Relaxed surfaces of Cs2IF (P4/nmm)

Miller indices refer to the conventional cell with roughly a = 5.6 Å, c = 11.0 Å. A slab's termination, or an adsorbate's site, needn't be the most stable one. Unless it was free, the lattice is the bulk crystal's, which may come from another functional.

A (001) slab (4 Cs, 2 F and 2 I atoms), relaxed in r2SCAN:
8
Lattice="5.5626 0 0 0 5.5626 0 0 0 23.7903" pbc="T T F"
Cs 1.391 1.391 8.214
I 4.172 4.172 8.643
F 1.391 1.391 10.924
Cs 4.172 1.391 11.895
Cs 1.391 4.172 11.895
F 4.172 4.172 12.866
I 1.391 1.391 15.147
Cs 4.172 4.172 15.576

A (115) slab (24 Cs, 12 F and 12 I atoms), relaxed in r2SCAN:
48
Lattice="7.8667 0 0 3.9334 22.5121 0 0 0 30.51" pbc="T T F"
Cs 3.933 20.797 8.358
I 7.867 21.195 8.729
Cs 7.867 17.509 10.139
I 3.933 17.705 10.542
Cs 2.018 1.902 10.638
Cs 5.849 1.902 10.638
F 7.867 3.704 10.564
F 3.933 22.301 10.59
Cs 3.933 14.062 11.998
F 3.933 0.609 12.419
I 7.867 14.315 12.399
I 3.933 4.906 12.49
F 7.867 18.795 12.517
Cs 5.901 20.976 12.478
Cs 9.832 20.976 12.478
Cs 7.867 5.293 12.701
Cs 7.867 10.687 13.853
F 3.933 19.706 14.248
I 3.933 10.944 14.3
Cs 5.909 17.527 14.322
Cs 9.825 17.527 14.322
I 7.867 1.654 14.393
F 3.933 15.355 14.382
Cs 3.933 1.883 14.904
Cs 3.933 7.237 15.606
I 7.867 7.466 16.117
F 7.867 16.277 16.128
Cs 5.891 14.106 16.189
Cs 9.842 14.106 16.189
I 7.867 20.688 16.21
F 7.867 11.927 16.262
Cs 3.933 20.946 16.657
Cs 7.867 3.827 17.809
I 3.933 4.214 18.02
Cs 1.968 10.656 18.032
Cs 5.899 10.656 18.032
F 3.933 12.837 17.994
F 3.933 8.511 18.091
I 3.933 17.318 18.111
Cs 7.867 17.571 18.512
F 7.867 5.416 19.946
Cs 2.018 7.219 19.872
Cs 5.849 7.219 19.872
F 7.867 9.332 19.92
I 7.867 13.928 19.968
Cs 3.933 14.123 20.371
I 3.933 10.437 21.781
Cs 7.867 10.836 22.152

A (211) slab (20 Cs, 10 F and 10 I atoms), relaxed in r2SCAN:
40
Lattice="12.2863 0 0 5.037 11.3729 0 0 0 29.3002" pbc="T T F"
F 5.094 10.062 8.591
Cs 7.71 9.629 8.891
Cs 15.118 8.558 9.121
I 11.222 8.08 9.785
I 3.464 1.818 10.094
Cs 11.766 0.739 10.407
F 2.819 6.312 10.818
Cs 7.019 0.281 10.889
Cs 5.184 5.098 11.337
F 14.574 10.534 11.259
Cs 12.932 4.568 11.479
I 8.82 3.525 12.072
I 6.059 8.845 12.39
Cs 14.163 8.073 12.877
F 12.488 1.969 12.974
Cs 9.629 7.24 13.176
Cs 2.624 0.845 13.721
F 12.114 6.137 13.769
Cs 10.356 0.193 14.057
I 11.276 10.654 14.523
I 3.529 4.555 14.777
Cs 11.698 3.643 15.243
F 14.977 9.072 15.532
Cs 7.144 2.992 15.579
Cs 5.175 7.969 16.124
F 9.566 1.867 16.326
Cs 12.929 7.136 16.424
I 8.746 6.364 16.91
I 0.948 0.311 17.229
Cs 14.16 10.641 17.822
F 12.517 4.675 18.042
Cs 9.621 10.111 17.964
Cs 2.749 3.556 18.411
F 11.985 8.897 18.482
Cs 10.288 3.097 18.894
I 6.304 2.018 19.207
I 3.583 7.129 19.515
Cs 11.973 6.651 20.179
Cs 7.095 5.581 20.409
F 9.711 5.147 20.709

A (100) slab (12 Cs, 6 F and 6 I atoms), relaxed in r2SCAN:
24
Lattice="5.5626 0 0 0 10.9549 0 0 0 30.2866" pbc="T T F"
Cs 4.172 0.322 8.097
F 1.391 9.982 8.214
I 1.391 3.372 8.405
Cs 1.391 7.282 8.361
Cs 1.391 0.045 10.943
F 4.172 0.952 10.892
I 4.172 7.757 10.949
Cs 4.172 3.729 11.049
Cs 4.172 0.025 13.736
Cs 1.391 7.267 13.733
F 1.391 10.019 13.746
I 1.391 3.256 13.826
F 4.172 0.936 16.54
I 4.172 7.699 16.461
Cs 4.172 3.688 16.553
Cs 1.391 10.93 16.55
Cs 1.391 7.226 19.238
I 1.391 3.198 19.338
Cs 4.172 10.91 19.344
F 1.391 10.003 19.395
Cs 4.172 3.673 21.926
I 4.172 7.583 21.881
F 4.172 0.972 22.073
Cs 1.391 10.633 22.189
